Relaxed structures: Cmcm BaCu4S3(011) on Fd-3m Ge(110)

1 cell of BaCu4S3(011) on 3 of Ge(110), with [100] along [1-10]; the film is strained by +1.9% and −2.9% in the plane and +0.9% along its normal. The learned potential PET-MAD placed the film on the substrate, for up to three pairs of terminations. DFT then relaxed up to 6 Å on each side of the interface, with the rest of the substrate held and the rest of the film rigid, and the same atoms of each slab alone.

The interface (12 Ba, 48 Cu, 66 Ge, 6 H and 36 S atoms), relaxed in r2SCAN+rVV10:
168
Lattice="4.0008 0 0 0 16.974 0 0 0 60.48" pbc="T T F"
H 0.011 1.942 6.89
H 2.002 5.136 6.887
H 0.011 7.6 6.89
H 2.002 10.793 6.887
H 0.011 13.258 6.89
H 2.002 16.451 6.887
Ge 0.004 2.852 8.132
Ge 2.004 4.229 8.132
Ge 0.004 8.509 8.132
Ge 2.004 9.887 8.132
Ge 0.004 14.168 8.132
Ge 2.004 15.545 8.132
Ge 2.004 0.001 10.104
Ge 0.004 1.418 10.103
Ge 2.004 5.659 10.104
Ge 0.004 7.076 10.103
Ge 2.004 11.317 10.104
Ge 0.004 12.734 10.103
Ge 0.002 2.829 12.106
Ge 2.003 4.246 12.106
Ge 0.002 8.487 12.106
Ge 2.003 9.904 12.106
Ge 0.002 14.145 12.106
Ge 2.003 15.562 12.106
Ge 2 0 14.107
Ge 0 1.415 14.107
Ge 2 5.658 14.107
Ge 0 7.072 14.107
Ge 2 11.316 14.107
Ge 0 12.73 14.107
Ge 0 2.829 16.107
Ge 2 4.244 16.107
Ge 0 8.487 16.107
Ge 2 9.902 16.107
Ge 0 14.145 16.107
Ge 2 15.559 16.107
Ge 2 0 18.108
Ge 0 1.415 18.108
Ge 2 5.658 18.108
Ge 0 7.072 18.108
Ge 2 11.316 18.108
Ge 0 12.73 18.108
Ge 0 2.829 20.108
Ge 2 4.244 20.108
Ge 0 8.487 20.108
Ge 2 9.902 20.108
Ge 0 14.145 20.108
Ge 2 15.559 20.108
Ge 2 0 22.108
Ge 0 1.415 22.108
Ge 2 5.658 22.108
Ge 0 7.072 22.108
Ge 2 11.316 22.108
Ge 0 12.73 22.108
Ge 0 2.915 24.046
Ge 1.999 4.317 24.136
Ge 3.997 8.479 24.136
Ge 1.997 9.893 24.136
Ge 3.998 14.067 24.137
Ge 1.999 15.494 24.076
Ge 2.007 0.142 25.889
Ge 0.004 1.515 26.005
Ge 3.996 12.538 26.095
Ge 1.99 5.75 26.16
Ge 3.989 7.155 26.218
Ge 1.993 11.095 26.307
Ge 1.99 3.982 27.846
Ge 0.017 14.3 27.791
Ge 2.013 15.71 27.834
Ge 3.993 2.583 28.181
Ge 3.981 8.284 28.419
Ge 1.972 9.981 28.585
Cu 1.988 7.735 29.845
S 1.992 16.902 29.843
Cu 3.989 6.186 29.866
S 0.119 13.481 29.918
S 1.994 4.895 30.201
Cu 3.972 15.762 30.56
Cu 2.152 13.82 30.914
Ba 3.93 10.658 31.321
Ba 3.954 2.488 31.4
Cu 1.963 16.174 32.046
S 1.906 8.389 32.101
Cu 1.885 5.899 32.249
Cu 3.9 7.407 32.267
Cu 0.338 14.335 32.692
S 1.922 12.773 32.953
S 3.929 16.479 33.079
S 1.941 2.246 33.824
S 3.911 5.648 33.836
Cu 1.895 4.434 34.328
Cu 3.635 12.814 34.48
S 3.822 10.062 34.647
Cu 1.788 11.095 34.556
Cu 3.937 2.413 34.883
Ba 1.909 7.801 35.475
Ba 1.908 16.334 35.476
Cu 3.909 4.79 36.094
S 3.906 14.037 36.331
Cu 1.915 2.797 36.497
Cu 3.908 11.299 36.52
Cu 1.905 12.979 36.46
S 3.911 1.527 37.053
S 1.908 4.962 37.143
S 3.911 7.857 37.964
S 1.91 11.289 38.058
Cu 1.907 1.509 38.605
Cu 3.91 10.014 38.629
Cu 3.909 16.812 38.655
S 1.909 15.759 38.782
Cu 1.911 8.022 39.016
Ba 3.908 5.021 39.631
Ba 3.91 13.463 39.63
Cu 1.908 10.452 40.249
S 1.906 2.724 40.486
Cu 3.905 1.667 40.615
Cu 3.915 8.459 40.652
Cu 1.908 16.96 40.675
S 1.911 7.188 41.208
S 3.908 10.623 41.298
S 1.911 13.519 42.119
S 3.91 16.95 42.213
Cu 1.909 5.5 42.81
Cu 3.907 7.17 42.76
Cu 1.91 15.675 42.784
S 3.909 4.446 42.937
Cu 3.911 13.683 43.171
Ba 1.909 2.15 43.785
Ba 1.908 10.682 43.786
Cu 3.909 16.113 44.404
S 3.906 8.385 44.64
Cu 3.908 5.647 44.83
Cu 1.905 7.328 44.77
Cu 1.915 14.12 44.807
S 3.911 12.85 45.363
S 1.908 16.284 45.453
S 3.911 2.206 46.274
S 1.91 5.637 46.368
Cu 3.91 4.363 46.939
Cu 1.907 12.831 46.915
Cu 3.909 11.161 46.965
S 1.909 10.107 47.092
Cu 1.911 2.37 47.326
Ba 3.91 7.811 47.94
Ba 3.908 16.343 47.941
Cu 1.908 4.8 48.559
S 1.895 14.125 48.749
Cu 3.931 2.783 48.778
Cu 3.89 13.001 48.893
Cu 1.873 10.993 49.146
S 1.887 1.395 49.593
S 3.907 4.855 49.646
S 1.914 7.864 50.327
S 3.881 11.245 50.354
Cu 3.847 1.827 50.931
Cu 1.877 16.629 51.187
Cu 3.919 7.922 51.464
Cu 1.96 9.786 51.477
S 3.881 15.568 51.716
Ba 1.88 13.145 51.8
Ba 1.908 5.184 52.08
Cu 1.872 1.87 52.586
Cu 3.873 0.384 52.888
S 3.878 2.584 53.198
Cu 3.924 9.651 53.465
S 3.921 7.071 53.603
Cu 1.922 8.199 53.573
S 1.924 10.601 53.603

The strained slab of Cmcm BaCu4S3(011) alone (12 Ba, 48 Cu and 36 S atoms), relaxed in r2SCAN+rVV10:
96
Lattice="4.0008 0 0 0 16.974 0 0 0 38.4" pbc="T T F"
S 1.832 0.138 7.311
S 3.821 13.546 7.321
Cu 3.828 15.97 7.359
Cu 1.816 14.451 7.531
S 1.859 4.622 7.704
Cu 1.872 6.818 8.073
Cu 3.856 5.346 8.3
Ba 3.849 1.983 8.784
Ba 3.953 11.048 9.103
S 1.923 8.599 9.251
Cu 1.84 16.238 9.446
Cu 3.734 14.388 9.461
Cu 3.914 7.518 9.736
Cu 1.806 5.325 9.977
S 1.98 12.897 10.585
S 3.861 16.323 10.589
S 1.87 2.32 11.271
S 3.865 5.762 11.322
Cu 0.011 13.145 11.763
Cu 1.909 4.386 12.143
Cu 1.913 11.155 12.053
S 3.914 10.015 12.165
Cu 3.876 2.4 12.352
Ba 1.892 7.812 12.968
Ba 1.891 16.345 12.968
Cu 3.891 4.801 13.587
S 3.889 14.048 13.823
Cu 1.898 2.808 13.99
Cu 3.891 11.31 14.013
Cu 1.887 12.99 13.953
S 3.894 1.538 14.546
S 1.891 4.973 14.636
S 3.894 7.868 15.457
S 1.893 11.3 15.551
Cu 1.889 1.52 16.098
Cu 3.893 10.025 16.122
Cu 3.892 16.823 16.148
S 1.892 15.77 16.275
Cu 1.894 8.033 16.509
Ba 3.891 5.032 17.123
Ba 3.893 13.473 17.123
Cu 1.891 10.463 17.742
S 1.889 2.735 17.978
Cu 3.888 1.677 18.107
Cu 3.898 8.47 18.145
Cu 1.89 16.971 18.168
S 1.893 7.199 18.701
S 3.891 10.634 18.791
S 1.893 13.53 19.612
S 3.893 16.961 19.706
Cu 1.891 5.511 20.303
Cu 3.89 7.181 20.253
Cu 1.893 15.686 20.277
S 3.892 4.457 20.43
Cu 3.894 13.694 20.664
Ba 1.892 2.161 21.278
Ba 1.891 10.693 21.278
Cu 3.891 16.124 21.897
S 3.889 8.396 22.133
Cu 3.891 5.658 22.323
Cu 1.887 7.339 22.262
Cu 1.898 14.131 22.3
S 3.894 12.861 22.856
S 1.891 16.295 22.946
S 3.894 2.217 23.767
S 1.893 5.648 23.86
Cu 3.893 4.374 24.431
Cu 1.889 12.842 24.408
Cu 3.892 11.172 24.458
S 1.892 10.118 24.585
Cu 1.894 2.381 24.819
Ba 3.893 7.822 25.433
Ba 3.891 16.354 25.433
Cu 1.891 4.811 26.052
S 1.878 14.136 26.242
Cu 3.914 2.794 26.27
Cu 3.873 13.012 26.386
Cu 1.855 11.005 26.639
S 1.869 1.406 27.085
S 3.89 4.866 27.139
S 1.897 7.875 27.82
S 3.864 11.256 27.846
Cu 3.83 1.837 28.424
Cu 1.86 16.64 28.679
Cu 3.902 7.933 28.956
Cu 1.943 9.797 28.969
S 3.864 15.579 29.209
Ba 1.863 13.156 29.293
Ba 1.891 5.195 29.573
Cu 1.855 1.881 30.079
Cu 3.855 0.395 30.381
S 3.861 2.595 30.691
Cu 3.907 9.662 30.958
S 3.903 7.082 31.096
Cu 1.905 8.21 31.066
S 1.907 10.613 31.095
